Relaxed structures: C2/c LaNbO4(010) on P2/c Lu2WO6(100)

2 cells of LaNbO4(010) on 1 of Lu2WO6(100), with [001] along [010]; the film is strained by +4.0% and −3.4% in the plane and +0.6% along its normal. The learned potential PET-MAD placed the film on the substrate, for up to three pairs of terminations. DFT then relaxed up to 6 Å on each side of the interface, with the rest of the substrate held and the rest of the film rigid, and the same atoms of each slab alone.

The interface (16 La, 24 Lu, 16 Nb, 136 O and 12 W atoms), relaxed in r2SCAN+rVV10:
204
Lattice="5.2086 0 0 0 11.1055 0 0 0 60.48" pbc="T T F"
O 4.827 1.663 7.801
O 0.632 6.899 7.768
Lu 1.063 3.224 8.384
O 3.104 10.812 8.594
O 2.074 5.017 8.817
W 4.008 1.035 9.302
O 2.671 2.423 9.363
W 1.251 6.793 9.357
O 2.709 7.952 9.447
O 5.172 2.927 10.071
O 0.294 8.325 10.099
Lu 1.792 9.831 10.127
O 0.232 0.312 10.204
Lu 3.547 4.454 10.311
O 5.096 5.864 10.347
O 2.907 0.546 11.082
O 2.461 6.074 11.218
Lu 4.005 7.578 11.498
Lu 1.265 1.981 11.634
O 2.772 3.5 12.047
O 2.453 9.113 12.026
O 0.137 3.743 12.678
O 5.092 9.329 12.654
Lu 1.642 5.328 13.037
Lu 3.568 10.828 13.047
O 5.039 1.336 13.098
O 0.17 6.928 13.111
W 3.932 3.013 13.623
W 1.277 8.565 13.623
O 2.504 1.693 13.696
O 2.705 7.246 13.696
O 3.386 4.669 14.271
O 1.823 10.222 14.271
O 0.727 5.125 15.107
O 4.481 10.677 15.107
Lu 0.957 1.065 15.215
Lu 4.252 6.618 15.215
O 4.481 2.559 15.322
O 0.727 8.112 15.322
O 1.823 3.015 16.158
O 3.386 8.568 16.158
O 2.504 0.438 16.733
O 2.705 5.991 16.733
W 1.277 4.671 16.806
W 3.932 10.224 16.806
O 5.023 0.779 17.3
O 0.185 6.331 17.3
Lu 3.568 2.396 17.359
Lu 1.641 7.948 17.359
O 5.043 3.934 17.747
O 0.165 9.486 17.747
O 2.411 4.149 18.385
O 2.797 9.702 18.385
Lu 1.242 0.105 18.816
Lu 3.966 5.658 18.816
O 2.797 1.613 19.246
O 2.411 7.166 19.246
O 0.165 1.829 19.885
O 5.043 7.382 19.885
Lu 1.641 3.367 20.273
O 0.185 4.984 20.331
Lu 3.568 8.92 20.273
O 5.023 10.537 20.331
W 3.932 1.091 20.826
W 1.277 6.644 20.826
O 2.705 5.325 20.899
O 2.504 10.878 20.899
O 3.386 2.748 21.474
O 1.823 8.301 21.474
O 0.727 3.204 22.31
O 4.481 8.757 22.31
Lu 4.252 4.697 22.417
Lu 0.957 10.25 22.417
O 4.481 0.638 22.525
O 0.727 6.191 22.525
O 1.823 1.094 23.36
O 3.386 6.647 23.36
O 2.514 9.617 23.936
W 1.276 2.744 23.996
O 2.697 4.081 23.95
W 3.936 8.299 24.003
O 0.166 4.423 24.515
O 5.044 9.966 24.494
Lu 3.578 0.447 24.57
Lu 1.645 6.031 24.569
O 0.167 7.561 24.922
O 5.066 2.016 24.956
O 2.45 2.227 25.559
O 2.777 7.747 25.578
Lu 3.934 3.775 25.998
Lu 1.234 9.279 26.053
O 2.772 10.803 26.422
O 2.345 5.276 26.505
O 0.102 11.017 27.166
Lu 1.64 1.34 27.316
O 5.062 5.505 27.268
O 4.886 8.559 27.372
O 0.086 2.929 27.545
Lu 3.443 6.982 27.479
O 2.524 3.292 28.041
O 2.491 8.875 28.044
W 3.926 10.062 28.071
W 1.206 4.657 28.21
O 3.096 0.682 28.824
O 2.308 5.839 29.06
Lu 4.088 2.535 29.303
O 0.183 4.338 29.711
O 4.614 9.886 29.69
O 0.191 1.61 30.703
O 5.061 7.168 30.664
O 2.684 3.228 30.803
O 2.088 9.123 30.85
La 3.744 5.449 31.515
La 3.608 10.773 31.621
Nb 0.966 8.089 31.799
Nb 1.262 2.612 31.868
O 0.169 3.963 32.588
O 2.064 6.738 32.607
O 2.084 1.216 32.802
O 5.137 9.387 32.789
O 2.705 3.835 33.445
O 4.655 1.245 33.451
O 4.651 6.766 33.454
O 2.631 9.442 33.534
Nb 3.662 2.514 34.406
Nb 3.681 8.125 34.371
La 1.093 5.34 34.541
La 1.026 10.867 34.589
O 4.945 3.385 35.43
O 2.422 7.262 35.437
O 2.428 1.684 35.516
O 4.903 8.934 35.508
O 4.928 0.592 36.478
O 2.412 4.499 36.478
O 4.928 6.144 36.478
O 2.412 10.052 36.478
La 1.063 2.547 37.376
La 1.063 8.1 37.376
Nb 3.669 5.324 37.568
Nb 3.669 10.877 37.568
O 2.696 1.101 38.481
O 4.637 3.99 38.481
O 2.696 6.654 38.481
O 4.637 9.543 38.481
O 0.091 1.1 39.235
O 2.03 3.988 39.238
O 0.091 6.653 39.235
O 2.03 9.541 39.238
Nb 1.061 5.321 40.15
Nb 1.061 10.874 40.15
La 3.667 2.547 40.34
La 3.667 8.099 40.34
O 2.32 0.594 41.239
O 5.015 4.495 41.241
O 2.32 6.147 41.239
O 5.015 10.048 41.241
O 5.016 1.723 42.247
O 2.324 3.368 42.248
O 5.016 7.275 42.247
O 2.324 8.921 42.248
La 3.667 5.323 43.146
La 3.667 10.876 43.146
Nb 1.064 2.548 43.337
Nb 1.064 8.101 43.337
O 2.033 1.214 44.251
O 0.092 3.877 44.251
O 2.033 6.766 44.251
O 0.092 9.43 44.251
O 4.635 1.212 45.007
O 2.696 3.877 45.004
O 4.635 6.764 45.007
O 2.696 9.43 45.004
Nb 3.666 2.545 45.919
Nb 3.666 8.098 45.919
La 1.063 5.323 46.11
La 1.063 10.876 46.11
O 2.41 1.719 47.01
O 4.924 3.371 47.008
O 2.41 7.272 47.01
O 4.924 8.923 47.008
O 4.918 0.595 48.023
O 2.417 4.496 48.028
O 4.918 6.148 48.023
O 2.417 10.049 48.028
La 1.062 2.55 48.909
La 1.062 8.103 48.909
Nb 3.667 5.327 49.124
Nb 3.667 10.88 49.124
O 2.647 1.117 49.989
O 4.67 3.972 49.989
O 2.647 6.67 49.989
O 4.67 9.524 49.989
O 5.171 1.092 50.776
O 2.142 3.985 50.795
O 5.171 6.645 50.776
O 2.142 9.538 50.795
Nb 1.049 5.318 51.649
Nb 1.049 10.871 51.649
La 3.659 2.541 51.832
La 3.659 8.093 51.832
O 2.125 0.807 52.694
O 5.17 4.291 52.696
O 2.125 6.36 52.694
O 5.17 9.844 52.696

The strained slab of C2/c LaNbO4(010) alone (16 La, 16 Nb and 64 O atoms), relaxed in r2SCAN+rVV10:
96
Lattice="5.2086 0 0 0 11.1055 0 0 0 35.84" pbc="T T F"
O 0.002 1.515 6.955
O 2.142 3.567 6.955
O 0.003 7.066 6.955
O 2.143 9.119 6.955
La 3.679 5.314 7.802
La 3.679 10.867 7.801
Nb 1.074 2.539 8.015
Nb 1.074 8.091 8.015
O 2.178 1.201 8.867
O 5.178 3.873 8.872
O 2.179 6.754 8.867
O 5.178 9.426 8.871
O 4.708 1.211 9.662
O 2.65 3.864 9.661
O 4.709 6.763 9.661
O 2.65 9.416 9.661
Nb 3.681 2.539 10.54
Nb 3.681 8.091 10.54
La 1.077 10.867 10.75
La 1.077 5.314 10.75
O 2.441 1.7 11.639
O 4.922 3.375 11.64
O 2.441 7.253 11.639
O 4.922 8.927 11.639
O 4.941 0.583 12.656
O 2.424 4.49 12.655
O 4.941 6.135 12.656
O 2.424 10.043 12.655
La 1.075 2.538 13.554
La 1.075 8.091 13.554
Nb 3.681 5.315 13.745
Nb 3.681 10.868 13.745
O 2.708 1.092 14.659
O 4.649 3.981 14.659
O 2.708 6.645 14.659
O 4.649 9.534 14.659
O 0.103 1.091 15.413
O 2.042 3.979 15.416
O 0.103 6.644 15.413
O 2.042 9.532 15.416
Nb 1.073 5.312 16.328
Nb 1.073 10.865 16.328
La 3.679 2.538 16.518
La 3.679 8.09 16.518
O 2.332 0.585 17.416
O 5.027 4.487 17.419
O 2.332 6.138 17.416
O 5.027 10.039 17.419
O 5.029 1.714 18.425
O 2.336 3.359 18.425
O 5.029 7.266 18.425
O 2.336 8.912 18.425
La 3.679 5.314 19.324
La 3.679 10.867 19.324
Nb 1.077 2.539 19.515
Nb 1.077 8.092 19.515
O 2.045 1.205 20.428
O 0.104 3.868 20.428
O 2.045 6.758 20.428
O 0.104 9.421 20.428
O 4.647 1.203 21.185
O 2.708 3.868 21.182
O 4.647 6.755 21.185
O 2.708 9.421 21.182
Nb 3.678 2.536 22.097
Nb 3.678 8.089 22.097
La 1.075 5.314 22.288
La 1.075 10.867 22.288
O 2.422 1.71 23.188
O 4.936 3.362 23.186
O 2.422 7.263 23.188
O 4.936 8.914 23.186
O 4.93 0.586 24.201
O 2.429 4.487 24.206
O 4.93 6.139 24.201
O 2.429 10.04 24.206
La 1.074 2.541 25.087
La 1.074 8.094 25.087
Nb 3.679 5.319 25.302
Nb 3.679 10.871 25.302
O 2.659 1.109 26.167
O 4.682 3.963 26.167
O 2.659 6.661 26.167
O 4.682 9.516 26.167
O 5.184 1.083 26.953
O 2.154 3.976 26.972
O 5.184 6.636 26.953
O 2.154 9.529 26.972
Nb 1.061 5.309 27.826
Nb 1.061 10.862 27.826
La 3.671 2.532 28.01
La 3.671 8.085 28.01
O 2.138 0.799 28.872
O 5.182 4.282 28.874
O 2.138 6.351 28.872
O 5.182 9.835 28.874

The interface (16 La, 24 Lu, 16 Nb, 136 O and 12 W atoms), relaxed in r2SCAN+rVV10:
204
Lattice="5.2086 0 0 0 11.1055 0 0 0 60.48" pbc="T T F"
O 4.794 1.45 7.79
O 4.37 4.449 8.036
Lu 0.748 3.287 8.153
O 1.747 5.357 8.617
O 2.905 10.811 8.612
W 3.883 1.038 9.274
O 2.578 2.432 9.346
O 2.698 7.945 9.563
W 1.388 6.66 9.791
O 0.241 8.171 9.849
Lu 3.655 4.357 9.944
O 5.128 2.796 10.053
Lu 1.645 9.888 10.125
O 0.024 0.209 10.26
O 5.152 5.829 10.68
O 2.737 0.485 11.108
O 2.481 6.039 11.177
Lu 4.029 7.631 11.516
Lu 1.265 2.019 11.561
O 2.819 3.528 11.996
O 2.414 9.063 11.988
O 5.097 9.324 12.558
O 0.186 3.718 12.707
Lu 3.556 10.86 12.986
O 5.027 1.335 13.058
Lu 1.634 5.259 13.06
O 0.186 6.939 13.099
W 3.932 3.013 13.588
W 1.277 8.565 13.588
O 2.504 1.693 13.661
O 2.705 7.246 13.661
O 3.386 4.669 14.236
O 1.823 10.222 14.236
O 0.727 5.125 15.072
O 4.481 10.677 15.072
Lu 0.957 1.065 15.179
Lu 4.252 6.618 15.179
O 4.481 2.559 15.287
O 0.727 8.112 15.287
O 1.823 3.015 16.122
O 3.386 8.568 16.122
O 2.504 0.438 16.697
O 2.705 5.991 16.697
W 1.277 4.671 16.77
W 3.932 10.224 16.77
O 5.023 0.779 17.265
Lu 3.568 2.396 17.323
O 0.185 6.331 17.265
Lu 1.641 7.948 17.323
O 5.043 3.934 17.712
O 0.165 9.486 17.712
O 2.411 4.149 18.35
O 2.797 9.702 18.35
Lu 1.242 0.105 18.78
Lu 3.966 5.658 18.78
O 2.797 1.613 19.211
O 2.411 7.166 19.211
O 0.165 1.829 19.849
O 5.043 7.382 19.849
Lu 1.641 3.367 20.237
Lu 3.568 8.92 20.237
O 0.185 4.984 20.296
O 5.023 10.537 20.296
W 3.932 1.091 20.79
W 1.277 6.644 20.79
O 2.705 5.325 20.864
O 2.504 10.878 20.864
O 3.386 2.748 21.438
O 1.823 8.301 21.438
O 0.727 3.204 22.274
O 4.481 8.757 22.274
Lu 4.252 4.697 22.382
Lu 0.957 10.25 22.382
O 4.481 0.638 22.489
O 0.727 6.191 22.489
O 1.823 1.094 23.325
O 3.386 6.647 23.325
O 2.693 4.106 23.903
O 2.516 9.609 23.888
W 1.283 2.748 23.952
W 3.931 8.304 23.971
Lu 3.579 0.442 24.54
O 0.17 4.431 24.468
Lu 1.634 6.055 24.52
O 5.047 9.965 24.467
O 5.084 2.017 24.919
O 0.149 7.565 24.917
O 2.48 2.244 25.485
O 2.767 7.769 25.575
Lu 3.928 3.804 25.936
Lu 1.205 9.288 26.059
O 2.73 10.806 26.362
O 2.314 5.294 26.451
Lu 1.626 1.369 27.203
O 4.978 5.498 27.215
O 0.044 11.081 27.155
O 0.088 2.952 27.447
O 4.871 8.611 27.415
Lu 3.43 7.046 27.496
O 2.548 3.311 27.959
W 1.203 4.669 28.061
O 2.498 8.955 28.107
W 3.922 10.149 28.143
O 2.977 0.71 28.769
O 2.114 5.959 28.972
Lu 4.09 2.575 29.233
O 0.374 4.207 29.642
O 4.727 10.068 29.718
O 4.771 7.003 30.701
O 4.947 1.635 30.934
O 3.029 3.45 30.879
O 2.447 8.806 30.931
La 1.265 5.477 31.521
La 1.224 10.759 31.513
Nb 3.823 8.065 31.854
Nb 3.927 2.558 32.262
O 4.81 9.528 32.635
O 2.715 1.185 32.823
O 5.128 3.946 32.885
O 2.823 6.765 32.856
O 0.256 6.862 33.435
O 2.512 3.763 33.537
O 0.12 1.357 33.567
O 2.176 9.487 33.572
Nb 1.305 2.575 34.44
Nb 1.298 8.089 34.436
La 3.936 5.381 34.635
La 3.867 10.849 34.619
O 2.512 1.702 35.543
O 0.012 8.917 35.497
O 0.115 3.435 35.569
O 2.532 7.266 35.557
O 0.045 0.606 36.536
O 2.561 4.513 36.537
O 0.045 6.158 36.536
O 2.561 10.066 36.537
La 3.904 2.558 37.435
La 3.904 8.11 37.435
Nb 1.301 5.333 37.627
Nb 1.301 10.886 37.627
O 2.27 1.114 38.54
O 0.329 4.004 38.54
O 2.27 6.667 38.54
O 0.329 9.556 38.54
O 4.872 1.117 39.297
O 2.933 4.004 39.294
O 4.872 6.669 39.297
O 2.933 9.557 39.294
Nb 3.903 5.336 40.209
Nb 3.903 10.889 40.209
La 1.3 2.558 40.399
La 1.3 8.111 40.399
O 2.647 0.609 41.3
O 5.161 4.51 41.298
O 2.647 6.162 41.3
O 5.161 10.063 41.298
O 5.165 1.737 42.306
O 2.649 3.382 42.306
O 5.165 7.289 42.306
O 2.649 8.935 42.306
La 1.3 5.334 43.205
La 1.3 10.887 43.205
Nb 3.906 2.557 43.396
Nb 3.906 8.109 43.396
O 2.933 1.227 44.31
O 4.874 3.891 44.309
O 2.933 6.78 44.31
O 4.874 9.444 44.309
O 0.328 1.228 45.063
O 2.267 3.893 45.066
O 0.328 6.781 45.063
O 2.267 9.446 45.066
Nb 1.298 2.559 45.978
Nb 1.298 8.112 45.978
La 3.904 5.334 46.169
La 3.904 10.887 46.169
O 2.556 1.734 47.067
O 0.043 3.386 47.069
O 2.556 7.287 47.067
O 0.043 8.938 47.069
O 0.049 0.608 48.087
O 2.55 4.51 48.082
O 0.049 6.161 48.087
O 2.55 10.062 48.082
La 3.903 2.554 48.968
La 3.903 8.107 48.968
Nb 1.3 5.33 49.183
Nb 1.3 10.883 49.183
O 2.302 1.133 50.048
O 0.28 3.987 50.048
O 2.302 6.686 50.048
O 0.28 9.54 50.048
O 2.804 4.012 50.834
O 2.804 9.565 50.834
O 4.983 1.119 50.853
O 4.983 6.672 50.853
Nb 3.89 5.339 51.707
Nb 3.89 10.892 51.707
La 1.292 2.564 51.891
La 1.292 8.117 51.891
O 2.803 0.814 52.755
O 4.967 4.297 52.753
O 2.803 6.366 52.755
O 4.967 9.85 52.753
